Relaxed structures: AgTlVF6

In AgTlVF6, every Tl atom was replaced by Na or In. Each began in the structure of AgTlVF6, and the atoms and the lattice relaxed within its symmetry.

AgTlVF6 (F-43m), spin-polarized, relaxed in LDA+U (VASP):
{"group": "F-43m", "cell": {"a": 8.329}, "sites": [["Ag", "4d", 0.25, 0.25, 0.75], ["F", "24g", 0.0274, 0.25, 0.25], ["Tl", "4b", 0, 0, 0.5], ["V", "4c", 0.25, 0.25, 0.25]]}

AgNaVF6 (F-43m), spin-polarized, unstable to distortion according to a learned potential, relaxed in PBEsol (Quantum ESPRESSO):
{"group": "F-43m", "cell": {"a": 8.364}, "sites": [["Ag", "4d", 0.25, 0.25, 0.75], ["F", "24g", 0.0297, 0.25, 0.25], ["Na", "4b", 0, 0, 0.5], ["V", "4c", 0.25, 0.25, 0.25]]}

AgNaVF6 (F-43m), spin-polarized, unstable to distortion according to a learned potential, relaxed in LDA+U (VASP):
{"group": "F-43m", "cell": {"a": 8.239}, "sites": [["Ag", "4c", 0.25, 0.25, 0.25], ["F", "24g", 0.0256, 0.25, 0.75], ["Na", "4b", 0, 0, 0.5], ["V", "4d", 0.25, 0.25, 0.75]]}

AgNaVF6 (F-43m), spin-polarized, unstable to distortion according to a learned potential, relaxed in LDA (CP2K):
{"group": "F-43m", "cell": {"a": 8.236}, "sites": [["Ag", "4d", 0.25, 0.25, 0.75], ["F", "24g", 0.0279, 0.25, 0.25], ["Na", "4b", 0, 0, 0.5], ["V", "4c", 0.25, 0.25, 0.25]]}

AgInVF6 (F-43m), spin-polarized, unstable to distortion according to a learned potential, relaxed in PBEsol (Quantum ESPRESSO):
{"group": "F-43m", "cell": {"a": 8.461}, "sites": [["Ag", "4d", 0.25, 0.25, 0.75], ["F", "24g", 0.0317, 0.25, 0.25], ["In", "4b", 0, 0, 0.5], ["V", "4c", 0.25, 0.25, 0.25]]}

AgInVF6 (F-43m), spin-polarized, unstable to distortion according to a learned potential, relaxed in LDA+U (VASP):
{"group": "F-43m", "cell": {"a": 8.324}, "sites": [["Ag", "4c", 0.25, 0.25, 0.25], ["F", "24g", 0.0273, 0.25, 0.75], ["In", "4b", 0, 0, 0.5], ["V", "4d", 0.25, 0.25, 0.75]]}

AgInVF6 (F-43m), spin-polarized, unstable to distortion according to a learned potential, relaxed in LDA (CP2K):
{"group": "F-43m", "cell": {"a": 8.332}, "sites": [["Ag", "4d", 0.25, 0.25, 0.75], ["F", "24g", 0.03, 0.25, 0.25], ["In", "4b", 0, 0, 0.5], ["V", "4c", 0.25, 0.25, 0.25]]}
